Relaxed crystal structures

ScNbB2 (Amm2), relaxed in PBEsol:
{"group": "Amm2", "cell": {"a": 3.131, "b": 3.386, "c": 9.022}, "sites": [["Sc", "2a", 0, 0, 0.146], ["Nb", "2b", 0.5, 0, 0.8601], ["B", "2a", 0, 0, 0.4375], ["B", "2b", 0.5, 0, 0.5442]]}

ScMgRuAu (F-43m), relaxed in PBEsol:
{"group": "F-43m", "cell": {"a": 6.396}, "sites": [["Sc", "4c", 0.25, 0.25, 0.25], ["Mg", "4d", 0.75, 0.75, 0.75], ["Au", "4a", 0, 0, 0], ["Ru", "4b", 0.5, 0.5, 0.5]]}

Sc2ReCu (Fm-3m), relaxed in r2SCAN:
{"group": "Fm-3m", "cell": {"a": 6.458}, "sites": [["Sc", "8c", 0.25, 0.25, 0.25], ["Cu", "4a", 0, 0, 0], ["Re", "4b", 0.5, 0.5, 0.5]]}

Sc8Tc4Cu3Au (Pm-3m), relaxed in r2SCAN:
{"group": "Pm-3m", "cell": {"a": 6.476}, "sites": [["Sc", "8g", 0.2524, 0.2524, 0.2524], ["Au", "1a", 0, 0, 0], ["Cu", "3c", 0, 0.5, 0.5], ["Tc", "1b", 0.5, 0.5, 0.5], ["Tc", "3d", 0.5, 0, 0]]}

Sc2TcCu (Pmma), relaxed in r2SCAN:
{"group": "Pmma", "cell": {"a": 4.674, "b": 3.252, "c": 8.938}, "sites": [["Tc", "2e", 0.25, 0, 0.1321], ["Cu", "2e", 0.25, 0, 0.6321], ["Sc", "2f", 0.25, 0.5, 0.3683], ["Sc", "2f", 0.25, 0.5, 0.8848]]}
